Relaxed structures: BaPtBi

One point defect at a time was put into BaPtBi: Pt vacancy; Pt-on-Bi antisite; H interstitial. The perfect cell has 24 atoms. Its lattice was held, and the atoms relaxed.

BaPtBi (P-6m2), relaxed in r2SCAN:
{"group": "P-6m2", "cell": {"a": 4.736, "c": 4.838}, "sites": [["Ba", "1a", 0, 0, 0], ["Bi", "1f", "2/3", "1/3", 0.5], ["Pt", "1d", "1/3", "2/3", 0.5]]}

BaPtBi (P-6m2), relaxed in PBEsol:
{"group": "P-6m2", "cell": {"a": 4.711, "c": 4.697}, "sites": [["Ba", "1a", 0, 0, 0], ["Bi", "1f", "2/3", "1/3", 0.5], ["Pt", "1d", "1/3", "2/3", 0.5]]}

A neutral Pt vacancy in BaPtBi (P-6m2), 24-atom cell, relaxed in r2SCAN:
{"group": "P-6m2", "cell": {"a": 9.472, "c": 9.675}, "sites": [["Ba", "2h", "1/3", "2/3", 0.2488], ["Ba", "6n", 0.3379, 0.169, 0.2519], ["Bi", "1e", "2/3", "1/3", 0], ["Bi", "1f", "2/3", "1/3", 0.5], ["Bi", "3j", 0.1666, 0.3332, 0], ["Bi", "3k", 0.1665, 0.3331, 0.5], ["Pt", "1b", 0, 0, 0.5], ["Pt", "3j", 0.0027, 0.5014, 0], ["Pt", "3k", 0.0006, 0.5003, 0.5]]}

A neutral Pt vacancy in BaPtBi (P-6m2), 24-atom cell, relaxed in PBEsol:
{"group": "P-6m2", "cell": {"a": 9.422, "c": 9.394}, "sites": [["Ba", "2h", "1/3", "2/3", 0.2493], ["Ba", "6n", 0.3387, 0.1693, 0.251], ["Bi", "1e", "2/3", "1/3", 0], ["Bi", "1f", "2/3", "1/3", 0.5], ["Bi", "3j", 0.1672, 0.3343, 0], ["Bi", "3k", 0.1664, 0.3327, 0.5], ["Pt", "1b", 0, 0, 0.5], ["Pt", "3j", 0.002, 0.501, 0], ["Pt", "3k", 0.0009, 0.5004, 0.5]]}

A neutral Pt-on-Bi antisite in BaPtBi (P-6m2), 24-atom cell, relaxed in r2SCAN:
{"group": "P-6m2", "cell": {"a": 9.472, "c": 9.675}, "sites": [["Ba", "2i", "2/3", "1/3", 0.2561], ["Ba", "6n", 0.1603, 0.3207, 0.2422], ["Bi", "1b", 0, 0, 0.5], ["Bi", "3j", 0.5028, 0.0055, 0], ["Bi", "3k", 0.0051, 0.5026, 0.5], ["Pt", "1a", 0, 0, 0], ["Pt", "1c", "1/3", "2/3", 0], ["Pt", "1d", "1/3", "2/3", 0.5], ["Pt", "3j", 0.3183, 0.1591, 0], ["Pt", "3k", 0.3373, 0.1686, 0.5]]}

A neutral Pt-on-Bi antisite in BaPtBi (P-6m2), 24-atom cell, relaxed in PBEsol:
{"group": "P-6m2", "cell": {"a": 9.422, "c": 9.394}, "sites": [["Ba", "2i", "2/3", "1/3", 0.2541], ["Ba", "6n", 0.1595, 0.3189, 0.2409], ["Bi", "1b", 0, 0, 0.5], ["Bi", "3j", 0.5022, 0.0044, 0], ["Bi", "3k", 0.0052, 0.5026, 0.5], ["Pt", "1a", 0, 0, 0], ["Pt", "1c", "1/3", "2/3", 0], ["Pt", "1d", "1/3", "2/3", 0.5], ["Pt", "3j", 0.319, 0.1595, 0], ["Pt", "3k", 0.3368, 0.1684, 0.5]]}

A neutral H interstitial in BaPtBi (P-6m2), 24-atom cell, relaxed in r2SCAN:
{"group": "P-6m2", "cell": {"a": 9.472, "c": 9.675}, "sites": [["Ba", "1c", "1/3", "2/3", 0], ["Ba", "1d", "1/3", "2/3", 0.5], ["Ba", "3j", 0.3491, 0.1745, 0], ["Ba", "3k", 0.3375, 0.1688, 0.5], ["Bi", "2i", "2/3", "1/3", 0.2574], ["Bi", "6n", 0.1653, 0.3307, 0.253], ["H", "1a", 0, 0, 0], ["Pt", "2g", 0, 0, 0.1879], ["Pt", "6n", 0.0028, 0.5014, 0.2502]]}

A neutral H interstitial in BaPtBi (P-6m2), 24-atom cell, relaxed in PBEsol:
{"group": "P-6m2", "cell": {"a": 9.422, "c": 9.394}, "sites": [["Ba", "1c", "1/3", "2/3", 0], ["Ba", "1d", "1/3", "2/3", 0.5], ["Ba", "3j", 0.3497, 0.1748, 0], ["Ba", "3k", 0.3352, 0.1676, 0.5], ["Bi", "2i", "2/3", "1/3", 0.2609], ["Bi", "6n", 0.1655, 0.3309, 0.2538], ["H", "1a", 0, 0, 0], ["Pt", "2g", 0, 0, 0.193], ["Pt", "6n", 0.0023, 0.5012, 0.2497]]}
